Relaxed structures: CdI2 on Mo0.75W0.25Te2

In the stack, the two sheets are strained by up to about 3% to share a cell.

The stack (Cd19I38Mo21Te56W7), relaxed in r2SCAN+rVV10:
141
Lattice="18.6413 0 0 9.3206 16.1438 0 0 0 24.9344" pbc="T T F"
Te 3.992 0.768 6.992
Te 13.317 0.767 6.994
Te 9.991 1.918 6.982
Te 19.305 1.921 6.996
Te 6.653 3.073 6.98
Te 15.98 3.076 6.999
Te 3.325 4.226 6.991
Te 12.653 4.229 6.985
Te 9.322 5.386 6.979
Te 18.638 5.381 7.001
Te 5.989 6.536 6.982
Te 15.315 6.535 7
Te 11.984 7.691 6.992
Te 21.301 7.689 6.998
Te 8.655 8.844 6.99
Te 17.975 8.841 7.001
Te 14.648 9.997 7.002
Te 23.964 9.995 6.996
Te 11.319 11.15 6.995
Te 20.639 11.145 7.002
Te 7.99 12.303 6.999
Te 17.309 12.298 7.002
Te 13.982 13.451 6.999
Te 23.303 13.452 6.997
Te 10.65 14.606 7
Te 19.976 14.604 6.995
Te 16.645 15.756 6.987
Te 25.966 15.758 7.001
Mo 0.002 0.003 8.805
Mo 9.319 0.001 8.788
Mo 5.996 1.15 8.786
W 15.312 1.155 8.803
Mo 2.661 2.304 8.796
Mo 11.985 2.312 8.787
W 8.655 3.46 8.775
Mo 17.978 3.456 8.804
Mo 5.328 4.614 8.782
Mo 14.641 4.613 8.798
Mo 11.318 5.764 8.784
W 20.639 5.763 8.802
Mo 7.984 6.917 8.781
Mo 17.31 6.922 8.807
Mo 4.663 8.067 8.794
W 13.978 8.073 8.803
Mo 10.651 9.228 8.794
Mo 19.97 9.223 8.807
W 7.323 10.377 8.799
Mo 16.646 10.376 8.809
Mo 13.311 11.531 8.805
Mo 22.638 11.534 8.804
Mo 9.988 12.681 8.804
W 19.309 12.686 8.805
Mo 15.981 13.843 8.8
Mo 25.295 13.837 8.805
W 12.65 14.991 8.802
Mo 21.973 14.989 8.799
Te 4.005 0.774 10.597
Te 13.307 0.776 10.6
Te 9.985 1.929 10.582
Te 19.312 1.922 10.61
Te 6.663 3.076 10.578
Te 15.974 3.08 10.607
Te 3.34 4.222 10.595
Te 12.639 4.232 10.593
Te 9.316 5.38 10.577
Te 18.642 5.378 10.61
Te 5.997 6.525 10.588
Te 15.306 6.532 10.607
Te 11.971 7.682 10.596
Te 21.311 7.683 10.605
Te 8.652 8.829 10.593
Te 17.976 8.839 10.617
Te 14.643 9.995 10.611
Te 23.966 9.985 10.603
Te 11.314 11.142 10.609
Te 20.642 11.146 10.611
Te 7.988 12.297 10.608
Te 17.31 12.305 10.61
Te 13.986 13.455 10.607
Te 23.3 13.455 10.611
Te 10.653 14.606 10.61
Te 19.974 14.618 10.601
Te 16.65 15.769 10.596
Te 25.965 15.76 10.61
I 2.752 0.452 14.488
I 10.122 1.291 14.502
I 17.479 2.15 14.482
I 6.187 3.002 14.506
I 13.566 3.845 14.493
I 20.903 4.707 14.489
I 9.638 5.554 14.507
I 16.993 6.403 14.482
I 5.702 7.263 14.499
I 13.076 8.103 14.49
I 20.419 8.955 14.483
I 9.146 9.81 14.492
I 16.499 10.647 14.48
I 23.857 11.505 14.484
I 12.575 12.35 14.483
I 19.931 13.19 14.485
I 8.65 14.05 14.481
I 16 14.888 14.492
I 23.371 15.739 14.485
Cd 0.307 0.168 16.205
Cd 7.667 1.016 16.214
Cd 15.03 1.871 16.207
Cd 3.74 2.72 16.211
Cd 11.106 3.569 16.214
Cd 18.46 4.418 16.206
Cd 7.179 5.271 16.215
Cd 14.542 6.117 16.208
Cd 21.89 6.967 16.209
Cd 10.613 7.821 16.212
Cd 17.97 8.669 16.205
Cd 6.682 9.523 16.209
Cd 14.047 10.366 16.206
Cd 21.403 11.215 16.206
Cd 10.122 12.067 16.206
Cd 17.479 12.91 16.207
Cd 24.837 13.765 16.205
Cd 13.556 14.612 16.207
Cd 20.915 15.463 16.209
I 5.215 0.735 17.924
I 12.575 1.587 17.925
I 19.934 2.436 17.923
I 8.65 3.285 17.925
I 16.011 4.136 17.925
I 4.724 4.986 17.925
I 12.086 5.835 17.925
I 19.442 6.686 17.924
I 8.158 7.535 17.925
I 15.519 8.383 17.924
I 22.873 9.235 17.925
I 11.594 10.081 17.924
I 18.95 10.933 17.925
I 7.667 11.783 17.923
I 15.027 12.629 17.925
I 22.383 13.482 17.924
I 11.102 14.329 17.923
I 18.459 15.179 17.925
I 25.819 16.031 17.923
